Relaxed point defects in BeSnO3 (R-3c)

Each is one defect in a periodic cell, named by the atoms that it adds and removes. Nearby atoms may have rearranged, and its site needn't be the most stable one. Unless it was free, the lattice is the bulk crystal's, which may come from another functional.

One interstitial Sn atom (Be16O48Sn17, charge +2), loosely relaxed in r2SCAN:
81
Lattice="-4.8953 -8.479 0 -9.7907 0 0 -4.8953 -2.8263 -9.723" pbc="T T T"
Sn -14.691 -11.285 -9.713
Sn -9.802 -11.288 -9.718
Sn -7.35 -7.051 -9.717
O -11.318 -5.574 -8.664
Be -17.178 -9.909 -8.573
O -16.429 -8.587 -8.586
O -14.001 -7.044 -8.634
Be -9.796 -5.66 -8.582
O -13.861 -4.345 -8.618
O -6.593 -2.673 -8.572
O -13.747 -9.92 -8.497
Be -12.208 -9.805 -8.46
O -8.969 -6.958 -8.469
Be -14.692 -5.655 -8.486
O -6.45 -5.604 -8.543
O -9.064 -4.303 -8.524
O -11.438 -2.698 -8.512
O -8.922 -9.957 -8.405
O -11.578 -8.346 -8.184
Sn -14.777 -8.603 -7.427
Sn -12.176 -4.187 -7.364
Sn -7.413 -4.186 -7.387
Sn -9.639 -8.44 -7.261
Be -11.956 -7.299 -6.766
O -12.746 -5.937 -6.593
O -5.679 -3.926 -6.404
Be -4.845 -2.647 -6.386
O -15.536 -7.177 -6.277
O -15.472 -9.989 -6.069
O -10.542 -9.854 -6.068
O -8.034 -8.374 -6.051
O -10.552 -7.075 -6.109
Be -7.263 -7.037 -6.079
O -10.529 -4.172 -6.092
O -13.13 -2.862 -6.073
O -8.232 -2.774 -6.089
O -13.074 -8.318 -6.016
Be -9.778 -2.824 -6.007
O -7.937 -5.64 -5.942
Sn -13.912 -6.597 -5.153
Sn -12.241 -9.876 -4.854
Sn -7.351 -9.88 -4.851
Sn -9.796 -5.636 -4.858
Sn -5.639 -4.664 -4.55
O -11.668 -5.644 -3.786
Be -9.816 -8.45 -3.703
O -6.516 -2.96 -3.698
O -11.553 -2.903 -3.659
O -9.047 -1.419 -3.65
O -11.362 -8.498 -3.624
O -6.466 -8.425 -3.631
O -9.067 -7.102 -3.62
Be -12.322 -4.238 -3.62
O -9.043 -4.201 -3.604
O -4.126 -1.287 -3.641
Be -14.748 -8.626 -3.357
O -4.044 -4.095 -3.409
O -13.922 -7.346 -3.312
O -6.842 -5.355 -3.16
Be -7.632 -3.996 -2.964
Sn -9.945 -2.826 -2.452
Sn -7.409 -7.087 -2.355
Sn -12.19 -7.093 -2.325
Sn -4.823 -2.668 -2.278
O -8.019 -2.921 -1.528
O -10.635 -4.319 -1.257
O -10.676 -1.331 -1.285
O -8.158 -8.572 -1.199
O -10.535 -6.967 -1.187
O -13.143 -5.679 -1.16
Be -4.901 -5.618 -1.226
Be -7.386 -1.467 -1.245
O -5.848 -1.339 -1.217
O -13.005 -8.602 -1.135
O -5.734 -6.926 -1.092
O -8.276 -5.689 -1.069
Be -9.8 -5.611 -1.14
O -5.603 -4.235 -1.094
O -3.174 -2.682 -1.113
Be -2.419 -1.364 -1.133
Sn -7.351 -4.221 0

One interstitial Sn atom (Be16O48Sn17, charge +3, atomic moments summing to 0.9 μB), loosely relaxed in r2SCAN:
81
Lattice="-4.8953 -8.479 0 -9.7907 0 0 -4.8953 -2.8263 -9.723" pbc="T T T"
Sn -14.684 -11.259 -9.653
Sn -17.087 -7.122 -9.659
Sn -12.303 -7.111 -9.656
O -13.713 -9.906 -8.484
O -16.397 -8.637 -8.488
O -8.988 -7 -8.467
O -13.96 -6.946 -8.484
O -11.344 -5.709 -8.469
Be -9.792 -5.673 -8.469
O -6.453 -5.664 -8.452
O -9.049 -4.311 -8.464
O -8.995 -10.069 -8.363
Be -17.183 -9.967 -8.422
Be -12.165 -9.924 -8.416
O -11.461 -8.568 -8.449
Be -14.716 -5.598 -8.418
O -14.006 -4.157 -8.358
O -11.473 -2.782 -8.449
O -6.373 -2.777 -8.351
Be -4.87 -2.832 -7.493
Sn -14.69 -8.499 -7.342
Sn -9.812 -8.416 -7.258
Sn -12.167 -4.299 -7.261
Sn -7.411 -4.307 -7.261
O -15.382 -9.986 -6.104
O -10.663 -9.97 -6.122
O -13.063 -8.352 -6.101
O -8.121 -8.433 -6.109
O -15.636 -7.163 -6.102
Be -12.233 -7.054 -6.109
Be -7.385 -7.089 -6.114
O -13.028 -5.746 -6.106
O -5.655 -4.281 -6.122
Be -9.777 -2.874 -6.112
O -13.098 -2.779 -6.145
O -8.245 -2.838 -6.106
O -10.699 -7.076 -6.025
O -8.136 -5.752 -6.029
O -10.561 -4.191 -6.024
Sn -16.953 -9.8 -4.888
Sn -12.44 -9.8 -4.887
Sn -14.689 -5.89 -4.887
Sn -4.901 -2.853 -4.878
Sn -9.799 -5.674 -4.829
O -3.99 -4.331 -3.829
O -6.649 -2.892 -3.834
O -4.074 -1.317 -3.834
Be -9.813 -8.475 -3.699
Be -12.215 -4.259 -3.699
Be -7.365 -4.286 -3.697
O -11.355 -8.539 -3.632
O -6.43 -8.43 -3.597
O -13.87 -7.209 -3.593
O -9.04 -7.152 -3.622
O -11.455 -5.588 -3.621
O -6.537 -5.588 -3.632
O -8.897 -4.279 -3.62
O -11.5 -2.891 -3.636
O -9.092 -1.375 -3.596
Be -14.693 -8.498 -3.494
Sn -12.188 -7.059 -2.414
Sn -7.398 -7.048 -2.413
Sn -9.807 -2.907 -2.415
Sn -4.903 -2.847 -1.998
O -12.996 -8.554 -1.234
O -8.117 -8.575 -1.177
O -10.556 -7.007 -1.189
O -5.703 -7.001 -1.234
O -13.151 -5.677 -1.178
Be -9.798 -5.672 -1.21
O -8.262 -5.664 -1.187
Be -4.899 -5.694 -1.17
O -10.575 -4.347 -1.189
O -8.125 -2.764 -1.182
O -10.694 -1.461 -1.237
Be -7.37 -1.425 -1.17
Be -2.437 -1.419 -1.168
O -5.703 -4.402 -1.04
O -3.155 -2.761 -1.036
O -5.848 -1.373 -1.038
Sn -14.697 -8.498 -0.213

O in place of one Be atom (Be15O49Sn16, charge +2), loosely relaxed in r2SCAN:
80
Lattice="-4.8953 -8.479 0 -9.7907 0 0 -4.8953 -2.8263 -9.723" pbc="T T T"
Be -9.785 -5.649 -8.611
Be -17.118 -9.888 -8.519
O -13.795 -9.893 -8.504
Be -12.244 -9.881 -8.518
O -8.876 -9.88 -8.52
O -11.444 -8.556 -8.48
O -16.355 -8.54 -8.506
O -13.902 -6.997 -8.504
O -8.975 -6.95 -8.55
Be -14.686 -5.66 -8.518
O -11.317 -5.704 -8.547
O -6.443 -5.634 -8.483
O -13.907 -4.324 -8.522
O -9.064 -4.298 -8.542
O -11.477 -2.765 -8.482
O -6.581 -2.744 -8.518
Sn -9.707 -8.417 -7.387
Sn -12.231 -4.341 -7.381
Sn -7.426 -4.199 -7.378
Sn -14.684 -8.478 -7.298
O -10.546 -10.168 -6.126
O -15.518 -9.967 -6.079
O -12.98 -8.462 -6.08
O -8.106 -8.38 -6.078
Be -12.209 -7.112 -6.084
O -10.654 -7.128 -6.088
O -15.559 -7.019 -6.078
Be -7.324 -7.022 -6.083
O -12.992 -5.754 -6.075
O -8.086 -5.669 -6.086
O -10.633 -4.17 -6.089
O -5.52 -4.091 -6.132
Be -9.843 -2.832 -6.088
O -8.274 -2.83 -6.074
O -13.309 -2.738 -6.131
O -4.897 -2.815 -5.657
Sn -9.791 -5.653 -4.869
Sn -7.307 -9.796 -4.776
Sn -14.618 -5.727 -4.782
Sn -7.45 -1.434 -4.773
O -11.342 -8.492 -3.669
Be -9.793 -8.462 -3.652
O -9.011 -7.127 -3.654
O -11.456 -5.587 -3.658
O -6.553 -5.579 -3.667
Be -12.221 -4.242 -3.651
O -8.899 -4.24 -3.654
O -3.979 -4.236 -3.673
O -11.471 -2.888 -3.669
O -6.572 -2.913 -3.671
O -4.13 -1.327 -3.674
O -6.425 -8.422 -3.608
O -13.872 -7.18 -3.609
Be -7.35 -4.252 -3.649
O -9.075 -1.352 -3.606
Be -14.685 -8.477 -3.519
Sn -12.213 -7.066 -2.413
Sn -7.354 -7.045 -2.407
Sn -9.806 -2.847 -2.408
Sn -4.891 -2.826 -2.434
O -13.008 -8.554 -1.211
O -8.127 -8.548 -1.222
O -10.561 -6.989 -1.212
O -5.669 -6.989 -1.213
Be -9.791 -5.655 -1.208
O -8.251 -5.655 -1.209
Be -4.886 -5.654 -1.222
O -13.13 -5.647 -1.226
O -10.561 -4.321 -1.21
O -5.667 -4.317 -1.23
O -8.115 -2.766 -1.225
O -3.22 -2.749 -1.23
O -10.694 -1.415 -1.209
Be -7.349 -1.422 -1.217
O -5.799 -1.413 -1.23
Be -2.452 -1.405 -1.217
Sn -9.802 -8.467 -0.02
Sn -4.897 -8.477 -0.005
Sn -7.344 -4.259 -0.021
Sn -12.219 -4.231 -0.027

O in place of one Be atom (Be15O49Sn16, charge -2), loosely relaxed in r2SCAN:
80
Lattice="-4.8953 -8.479 0 -9.7907 0 0 -4.8953 -2.8263 -9.723" pbc="T T T"
Sn -12.28 -6.99 -9.672
Sn -7.328 -7.027 -9.72
Sn -14.668 -2.833 -9.72
Sn -9.772 -2.835 -9.703
O -6.497 -5.55 -8.659
O -6.642 -2.701 -8.718
Be -12.236 -9.828 -8.594
O -13.824 -4.309 -8.606
Be -17.111 -9.884 -8.497
O -8.871 -9.871 -8.542
O -13.781 -9.848 -8.523
O -16.363 -8.528 -8.49
O -11.462 -8.493 -8.532
O -9.015 -6.964 -8.513
O -11.313 -5.61 -8.474
O -8.973 -4.263 -8.462
O -11.437 -2.733 -8.525
O -13.932 -6.924 -8.379
Be -9.754 -5.598 -8.44
Be -14.771 -5.531 -8.116
Sn -14.679 -8.489 -7.26
Sn -9.752 -8.483 -7.338
Sn -12.269 -4.2 -7.251
Sn -7.189 -4.101 -7.246
O -5.447 -4.97 -6.616
O -5.666 -2.837 -6.304
O -10.774 -9.84 -6.168
O -15.417 -9.986 -6.074
O -8.143 -8.402 -6.07
Be -12.177 -7.101 -6.063
O -10.633 -7.12 -6.064
O -8.06 -5.706 -6.067
O -10.511 -4.219 -6.095
Be -9.803 -2.86 -6.084
O -13.016 -8.394 -6.03
Be -7.329 -7.076 -6.042
O -12.865 -5.75 -5.982
O -12.937 -2.849 -6.024
O -8.279 -2.832 -6.02
O -15.602 -7.301 -5.887
Sn -14.633 -5.701 -4.889
Sn -9.748 -5.655 -4.881
Sn -12.241 -1.438 -4.886
Sn -7.396 -1.426 -4.816
O -6.548 -5.572 -3.658
Be -12.235 -4.242 -3.733
O -4.142 -1.333 -3.667
Be -14.719 -8.48 -3.64
O -11.342 -8.474 -3.628
Be -9.79 -8.474 -3.642
O -6.474 -8.515 -3.601
O -13.915 -7.153 -3.609
O -9.009 -7.132 -3.63
O -11.431 -5.576 -3.636
O -8.881 -4.255 -3.608
O -3.998 -4.278 -3.646
Be -7.338 -4.245 -3.612
O -11.452 -2.913 -3.624
O -6.592 -2.899 -3.621
O -9.044 -1.337 -3.611
Sn -4.887 -2.827 -2.465
Sn -7.329 -7.053 -2.422
Sn -12.227 -7.038 -2.42
Sn -9.81 -2.838 -2.406
O -8.148 -8.549 -1.257
O -10.686 -1.374 -1.261
O -12.994 -8.532 -1.224
O -10.553 -6.989 -1.206
O -5.646 -6.969 -1.232
Be -9.775 -5.658 -1.202
O -13.137 -5.622 -1.206
O -8.227 -5.639 -1.181
Be -4.903 -5.615 -1.209
O -10.546 -4.329 -1.204
O -5.692 -4.284 -1.215
O -8.106 -2.739 -1.237
O -3.226 -2.736 -1.245
Be -7.334 -1.395 -1.199
O -5.787 -1.412 -1.212
Be -2.443 -1.397 -1.188

O in place of one Be atom (Be15O49Sn16, charge +1, atomic moments summing to 0.9 μB), loosely relaxed in r2SCAN:
80
Lattice="-4.8953 -8.479 0 -9.7907 0 0 -4.8953 -2.8263 -9.723" pbc="T T T"
Sn -4.903 -2.827 -9.716
O -8.995 -6.965 -8.562
Be -9.789 -5.649 -8.583
Be -17.127 -9.891 -8.526
O -13.791 -9.898 -8.504
Be -12.239 -9.886 -8.507
O -8.881 -9.872 -8.54
O -16.358 -8.551 -8.517
O -11.45 -8.551 -8.493
O -13.909 -6.986 -8.482
O -11.329 -5.68 -8.536
Be -14.71 -5.65 -8.46
O -6.464 -5.65 -8.541
O -13.906 -4.321 -8.525
O -9.056 -4.301 -8.526
O -11.478 -2.764 -8.487
O -6.574 -2.746 -8.495
Sn -9.72 -8.426 -7.367
Sn -12.251 -4.307 -7.353
Sn -14.689 -8.486 -7.296
Sn -7.393 -4.233 -7.342
O -5.697 -4.473 -6.226
O -15.494 -9.969 -6.074
O -10.479 -10.004 -6.098
O -12.975 -8.452 -6.084
O -8.112 -8.381 -6.068
Be -12.217 -7.096 -6.087
O -10.668 -7.105 -6.09
Be -7.338 -7.039 -6.078
O -12.987 -5.74 -6.067
O -8.146 -5.718 -6.106
O -10.631 -4.157 -6.083
Be -9.823 -2.831 -6.081
O -8.257 -2.832 -6.075
O -13.235 -2.633 -6.138
O -15.578 -7.099 -6.048
O -4.789 -2.687 -5.701
Sn -9.795 -5.655 -4.867
Sn -7.301 -9.794 -4.78
Sn -14.663 -5.702 -4.818
Sn -7.4 -1.44 -4.809
O -11.34 -8.494 -3.66
O -11.459 -5.586 -3.651
Be -7.347 -4.255 -3.658
Be -12.226 -4.241 -3.656
O -8.896 -4.236 -3.661
O -3.981 -4.236 -3.685
O -11.468 -2.888 -3.662
O -6.562 -2.918 -3.685
Be -14.671 -8.472 -3.552
Be -9.79 -8.464 -3.634
O -6.418 -8.434 -3.59
O -13.878 -7.162 -3.63
O -9.018 -7.126 -3.636
O -6.566 -5.588 -3.639
O -9.044 -1.347 -3.62
O -4.096 -1.304 -3.617
Sn -4.893 -2.827 -2.453
Sn -12.219 -7.069 -2.418
Sn -7.354 -7.044 -2.401
Sn -9.796 -2.841 -2.419
O -13.015 -8.553 -1.215
O -8.114 -8.542 -1.199
O -10.564 -6.992 -1.212
O -5.665 -6.988 -1.209
Be -9.793 -5.656 -1.214
O -8.252 -5.651 -1.197
O -13.133 -5.643 -1.24
Be -4.891 -5.648 -1.22
O -10.561 -4.324 -1.232
O -5.672 -4.311 -1.231
O -8.111 -2.764 -1.231
O -3.222 -2.748 -1.236
O -10.691 -1.411 -1.218
Be -7.348 -1.418 -1.215
O -5.798 -1.415 -1.225
Be -2.45 -1.407 -1.216
Sn -9.803 -8.471 -0.017
Sn -12.221 -4.238 -0.034
Sn -7.351 -4.246 -0.009

O in place of one Be atom (Be15O49Sn16, charge -1, atomic moments summing to 0.9 μB), loosely relaxed in r2SCAN:
80
Lattice="-4.8953 -8.479 0 -9.7907 0 0 -4.8953 -2.8263 -9.723" pbc="T T T"
Sn -12.303 -7.012 -9.678
Sn -14.684 -2.843 -9.694
O -9.003 -6.936 -8.569
O -6.484 -5.609 -8.645
O -13.819 -4.314 -8.587
Be -17.122 -9.884 -8.51
O -13.78 -9.87 -8.523
Be -12.235 -9.867 -8.534
O -8.879 -9.859 -8.529
O -16.361 -8.54 -8.51
O -11.468 -8.518 -8.518
O -11.33 -5.63 -8.5
Be -9.79 -5.606 -8.545
O -9.013 -4.279 -8.509
O -11.445 -2.733 -8.519
O -6.592 -2.732 -8.533
O -13.934 -6.927 -8.379
Be -14.767 -5.518 -8.086
Sn -9.73 -8.394 -7.384
Sn -14.681 -8.494 -7.276
Sn -7.32 -4.261 -7.312
Sn -12.239 -4.219 -7.268
O -5.516 -4.802 -6.574
O -5.295 -2.553 -6.235
O -15.389 -9.995 -6.056
O -12.989 -8.432 -6.057
O -8.123 -8.433 -6.089
Be -12.199 -7.1 -6.08
O -10.654 -7.089 -6.082
O -8.104 -5.766 -6.074
O -10.482 -4.205 -6.109
Be -9.741 -2.859 -6.086
O -8.174 -2.851 -6.058
O -10.622 -9.746 -6.03
Be -7.326 -7.107 -6.029
O -12.921 -5.756 -6.028
O -15.588 -7.254 -5.939
O -12.926 -2.925 -5.948
Sn -14.659 -5.675 -4.897
Sn -9.779 -5.662 -4.865
Sn -12.225 -1.438 -4.864
Sn -7.421 -1.408 -4.775
O -11.461 -5.576 -3.655
O -6.566 -5.576 -3.665
Be -12.254 -4.232 -3.732
O -6.578 -2.91 -3.665
Be -14.724 -8.466 -3.631
O -11.347 -8.471 -3.619
Be -9.792 -8.479 -3.635
O -6.475 -8.5 -3.612
O -13.927 -7.145 -3.631
O -9.016 -7.135 -3.63
O -4.017 -4.276 -3.64
O -8.893 -4.238 -3.633
Be -7.351 -4.247 -3.627
O -11.459 -2.909 -3.608
O -9.059 -1.332 -3.606
O -4.13 -1.333 -3.647
Sn -4.897 -2.835 -2.453
Sn -7.333 -7.057 -2.419
Sn -12.26 -7.044 -2.429
Sn -9.815 -2.831 -2.398
O -13.013 -8.536 -1.211
O -8.127 -8.541 -1.217
O -10.571 -6.991 -1.227
O -5.669 -6.986 -1.201
Be -9.784 -5.669 -1.231
O -13.156 -5.634 -1.213
O -8.242 -5.644 -1.193
Be -4.923 -5.628 -1.207
O -10.547 -4.342 -1.228
O -5.712 -4.296 -1.212
O -8.112 -2.748 -1.244
O -3.232 -2.746 -1.248
O -10.699 -1.381 -1.235
Be -7.35 -1.399 -1.188
O -5.8 -1.416 -1.217
Be -2.455 -1.406 -1.22
Sn -9.793 -8.47 -0.009
Sn -12.207 -4.222 -0.035

O in place of one Sn atom (Be16O49Sn15, charge +2, atomic moments summing to 3.4 μB), loosely relaxed in r2SCAN:
80
Lattice="-4.8953 -8.479 0 -9.7907 0 0 -4.8953 -2.8263 -9.723" pbc="T T T"
O -4.998 -3.083 -8.966
Be -12.046 -9.923 -8.889
O -13.636 -9.949 -8.58
O -11.422 -8.534 -8.569
Be -14.8 -5.691 -8.563
O -6.522 -5.647 -8.564
O -11.538 -2.793 -8.601
Be -17.107 -9.885 -8.532
O -8.832 -9.709 -8.498
O -16.29 -8.568 -8.537
O -9.031 -6.983 -8.49
O -13.911 -6.941 -8.508
O -11.373 -5.613 -8.513
Be -9.806 -5.641 -8.519
O -9.015 -4.304 -8.486
O -14.142 -4.216 -8.462
O -6.361 -2.858 -8.424
Sn -14.609 -8.517 -7.327
Sn -9.779 -8.455 -7.233
Sn -7.388 -4.309 -7.226
Sn -12.166 -4.211 -7.241
O -15.432 -9.973 -6.091
O -10.542 -9.972 -6.075
O -12.982 -8.395 -6.087
O -15.544 -7.103 -6.084
Be -7.294 -7.099 -6.059
Be -12.237 -7.044 -6.102
O -10.695 -7.039 -6.096
O -13.009 -5.701 -6.108
O -10.505 -4.171 -6.082
O -5.682 -4.187 -6.071
O -13.135 -2.823 -6.114
Be -9.757 -2.824 -6.052
O -8.215 -2.826 -6.065
Be -4.899 -2.844 -6.055
O -8.095 -8.403 -6.014
O -8.102 -5.778 -6.046
Sn -12.204 -9.881 -4.87
Sn -14.683 -5.675 -4.872
Sn -9.781 -5.68 -4.862
Sn -12.224 -1.421 -4.859
O -11.319 -8.467 -3.678
O -11.456 -5.567 -3.678
O -8.86 -4.269 -3.681
Be -7.314 -4.255 -3.676
Be -12.241 -4.235 -3.691
O -3.991 -4.246 -3.682
O -11.432 -2.923 -3.72
Be -14.668 -8.471 -3.587
Be -9.778 -8.514 -3.641
O -9.036 -7.157 -3.637
O -13.94 -7.12 -3.596
O -6.56 -5.602 -3.647
O -6.569 -2.905 -3.645
O -4.094 -1.365 -3.63
O -8.954 -1.31 -3.561
O -6.422 -8.534 -3.507
Sn -12.211 -7.029 -2.488
Sn -9.775 -2.902 -2.493
Sn -7.401 -7.041 -2.448
Sn -4.902 -2.867 -2.444
O -13.03 -8.586 -1.362
O -10.777 -1.529 -1.306
Be -2.545 -1.43 -1.286
O -8.118 -8.541 -1.201
O -10.589 -7.003 -1.211
O -13.162 -5.707 -1.211
Be -9.826 -5.655 -1.176
O -8.279 -5.624 -1.214
O -10.595 -4.31 -1.219
O -5.671 -4.332 -1.19
O -3.262 -2.788 -1.215
O -8.166 -2.745 -1.202
Be -7.331 -1.459 -1.248
O -5.791 -1.442 -1.212
Be -4.905 -5.691 -1.056
O -5.942 -6.892 -0.924
Sn -2.495 -4.279 -0.014
Sn -7.358 -4.201 -0.018
Sn -4.893 -0.016 -0.007

O in place of one Sn atom (Be16O49Sn15, charge -2), loosely relaxed in r2SCAN:
80
Lattice="-4.8953 -8.479 0 -9.7907 0 0 -4.8953 -2.8263 -9.723" pbc="T T T"
O -5.147 -3.43 -9.152
Be -11.767 -9.879 -9.131
O -13.564 -9.928 -8.662
O -16.26 -8.553 -8.562
O -11.477 -2.745 -8.553
Be -17.149 -9.854 -8.528
O -11.431 -8.462 -8.475
O -13.9 -6.978 -8.512
O -9.028 -6.925 -8.468
Be -14.781 -5.736 -8.469
O -6.506 -5.663 -8.536
O -11.38 -5.586 -8.48
Be -9.817 -5.61 -8.47
O -9.009 -4.289 -8.479
O -8.819 -9.763 -8.378
O -6.269 -2.835 -8.374
O -14.121 -4.31 -8.336
Sn -14.573 -8.573 -7.369
Sn -9.753 -8.494 -7.266
Sn -12.208 -4.148 -7.252
Sn -7.352 -4.273 -7.249
O -15.453 -10.001 -6.165
O -15.533 -7.066 -6.178
O -12.992 -8.372 -6.084
Be -7.285 -7.083 -6.059
Be -12.223 -7.039 -6.139
O -10.678 -7.046 -6.104
O -13.001 -5.693 -6.091
O -10.511 -4.187 -6.085
O -8.215 -2.818 -6.087
O -10.556 -9.962 -6.007
O -8.103 -8.371 -5.987
O -8.091 -5.749 -6.037
O -5.689 -4.189 -6.001
O -13.139 -2.817 -6.032
Be -9.757 -2.834 -6.016
Be -4.908 -2.834 -6.035
Sn -17.075 -9.856 -4.834
Sn -12.249 -9.858 -4.843
Sn -14.688 -5.757 -4.82
Sn -9.795 -5.686 -4.846
O -11.448 -2.98 -3.784
O -9.06 -1.438 -3.759
Be -9.774 -8.503 -3.656
O -11.302 -8.446 -3.716
O -6.462 -8.364 -3.705
O -11.489 -5.606 -3.651
Be -12.269 -4.268 -3.706
O -8.878 -4.263 -3.684
O -4.016 -4.27 -3.652
Be -7.326 -4.235 -3.666
O -9.039 -7.141 -3.62
O -6.577 -5.572 -3.631
O -6.581 -2.887 -3.601
O -4.094 -1.359 -3.618
O -14.005 -7.166 -3.506
Be -14.721 -8.671 -3.038
Sn -9.79 -2.882 -2.468
Sn -12.269 -7.091 -2.412
Sn -7.367 -7.047 -2.411
Sn -4.886 -2.85 -2.408
O -10.705 -1.291 -1.761
O -13.076 -8.63 -1.524
Be -2.377 -1.4 -1.382
O -8.31 -5.564 -1.261
Be -7.391 -1.382 -1.263
O -8.121 -8.585 -1.233
O -10.569 -6.993 -1.219
O -13.205 -5.694 -1.167
Be -9.838 -5.637 -1.19
O -10.624 -4.31 -1.221
O -5.645 -4.313 -1.17
O -3.183 -2.752 -1.242
O -8.153 -2.747 -1.173
O -5.803 -1.429 -1.198
Be -4.978 -5.762 -1.017
O -6.034 -6.9 -0.894
Sn -9.764 -8.478 -0.016
Sn -2.518 -4.27 -0.001
Sn -7.336 -4.212 -0.011

O in place of one Sn atom (Be16O49Sn15, charge -4), loosely relaxed in r2SCAN:
80
Lattice="-4.8953 -8.479 0 -9.7907 0 0 -4.8953 -2.8263 -9.723" pbc="T T T"
O -8.749 -9.495 -9.469
Be -17.209 -9.89 -8.631
O -13.813 -9.887 -8.569
O -11.44 -8.612 -8.585
O -13.947 -7.039 -8.588
Be -9.799 -5.681 -8.552
O -6.45 -5.674 -8.595
Be -14.665 -5.624 -8.595
O -11.517 -2.763 -8.614
Be -12.237 -9.967 -8.538
O -16.361 -8.562 -8.524
O -9.014 -7.003 -8.472
O -11.324 -5.72 -8.523
O -13.868 -4.372 -8.535
O -9.067 -4.339 -8.546
O -6.654 -2.792 -8.477
O -8.962 -9.968 -8.064
Sn -12.305 -4.263 -7.37
Sn -7.337 -4.235 -7.37
Sn -14.687 -8.489 -7.313
Sn -9.935 -8.392 -7.187
O -15.524 -10.001 -6.187
O -12.982 -8.496 -6.198
O -15.62 -7.045 -6.172
O -13.069 -5.704 -6.153
Be -4.921 -2.823 -6.191
Be -7.368 -7.083 -6.073
O -8.135 -5.733 -6.125
O -10.605 -4.177 -6.135
O -5.705 -4.163 -6.093
O -8.293 -2.903 -6.089
O -13.156 -2.832 -6.064
Be -9.828 -2.838 -6.1
O -10.609 -9.971 -6.014
O -8.216 -8.36 -6.028
O -10.829 -7.056 -5.948
Be -12.476 -7.077 -5.644
Sn -7.34 -9.884 -4.865
Sn -14.704 -5.658 -4.911
Sn -9.795 -5.64 -4.894
Sn -7.421 -1.471 -4.856
O -13.471 -7.049 -4.133
O -6.574 -8.448 -3.782
O -9.033 -1.52 -3.765
O -11.311 -8.554 -3.671
Be -9.781 -8.526 -3.678
O -6.572 -5.603 -3.717
Be -12.262 -4.265 -3.651
O -8.87 -4.317 -3.65
Be -7.333 -4.272 -3.669
O -4.017 -4.22 -3.704
O -11.492 -2.938 -3.682
O -9.085 -7.139 -3.64
O -11.388 -5.533 -3.643
O -6.554 -2.957 -3.625
O -4.14 -1.389 -3.617
Sn -12.248 -7.104 -2.545
Sn -7.322 -7.139 -2.528
Sn -9.788 -2.817 -2.506
Sn -4.899 -2.889 -2.409
O -13.128 -8.622 -1.486
O -5.566 -7.136 -1.511
O -13.073 -5.521 -1.514
O -10.657 -1.355 -1.364
Be -14.686 -8.532 -1.311
O -10.6 -7.002 -1.255
Be -9.779 -5.675 -1.307
O -8.221 -5.709 -1.274
O -10.531 -4.316 -1.255
O -8.141 -8.567 -1.229
O -5.615 -4.424 -1.155
O -8.108 -2.816 -1.25
O -3.204 -2.742 -1.195
Be -7.422 -1.426 -1.225
O -5.846 -1.448 -1.214
Be -2.392 -1.385 -1.162
Be -4.801 -5.856 -1.009
Sn -12.239 -4.294 -0.036
Sn -7.348 -4.277 -0.017
Sn -4.913 -0.011 -0.028

O in place of one Sn atom (Be16O49Sn15, charge -6), loosely relaxed in r2SCAN:
80
Lattice="-4.8953 -8.479 0 -9.7907 0 0 -4.8953 -2.8263 -9.723" pbc="T T T"
Sn -12.318 -6.923 -9.713
O -13.145 -4.971 -9.532
O -6.373 -5.541 -8.668
Be -12.276 -9.895 -8.603
O -13.856 -9.836 -8.567
O -16.331 -8.526 -8.551
O -11.509 -8.526 -8.606
Be -14.51 -5.289 -8.64
O -6.741 -2.754 -8.577
O -11.507 -2.726 -8.566
Be -17.187 -9.849 -8.545
O -8.87 -9.775 -8.523
O -8.934 -6.968 -8.515
O -9.043 -4.306 -8.546
O -13.951 -6.947 -8.439
Be -9.727 -5.663 -8.449
O -11.216 -5.779 -8.278
O -14.253 -4.003 -7.738
Sn -9.827 -8.53 -7.372
Sn -12.301 -4.242 -7.378
Sn -7.299 -4.186 -7.36
Sn -14.694 -8.426 -7.282
Be -4.84 -3.031 -6.477
O -10.577 -10.05 -6.206
O -15.527 -9.941 -6.172
O -12.976 -8.416 -6.151
O -8.169 -5.723 -6.192
O -8.296 -2.817 -6.172
O -8.184 -8.357 -6.087
O -15.649 -7.012 -6.115
Be -7.392 -7.05 -6.121
O -10.601 -4.13 -6.111
Be -9.823 -2.782 -6.06
Be -12.262 -7.056 -6.045
O -10.701 -7.133 -6.048
O -12.99 -5.706 -6.012
O -13.094 -2.811 -5.982
O -5.878 -4.165 -5.867
Sn -7.372 -9.825 -4.86
Sn -9.809 -5.639 -4.935
Sn -7.33 -1.468 -4.922
Sn -4.966 -5.629 -4.806
O -9.012 -1.501 -3.885
O -8.945 -4.271 -3.768
O -11.346 -8.471 -3.718
Be -9.817 -8.445 -3.681
O -6.619 -8.416 -3.715
O -9.086 -7.089 -3.655
O -13.875 -7.005 -3.724
O -11.446 -5.544 -3.666
Be -12.268 -4.234 -3.733
O -11.514 -2.896 -3.694
O -6.439 -2.869 -3.733
O -4 -4.205 -3.59
O -4.168 -1.297 -3.615
O -6.629 -5.467 -3.519
Be -7.422 -4.054 -3.303
Sn -9.802 -2.771 -2.602
Sn -12.321 -7.084 -2.529
Sn -7.335 -7.064 -2.478
Sn -4.903 -2.793 -2.408
O -7.909 -3.131 -1.857
O -13.152 -8.612 -1.454
O -10.63 -1.308 -1.389
Be -14.691 -8.461 -1.308
O -5.606 -7.071 -1.337
O -10.618 -6.994 -1.278
Be -9.802 -5.659 -1.292
O -10.529 -4.281 -1.28
O -8.166 -8.54 -1.236
O -8.265 -5.703 -1.195
O -13.11 -5.633 -1.216
O -3.177 -2.688 -1.216
O -5.894 -1.447 -1.155
Be -4.883 -5.716 -1.114
O -5.624 -4.318 -1.125
Be -7.553 -1.535 -1.084
Be -2.372 -1.333 -1.128
Sn -9.825 -8.473 -0.016
Sn -12.182 -4.207 -0.025
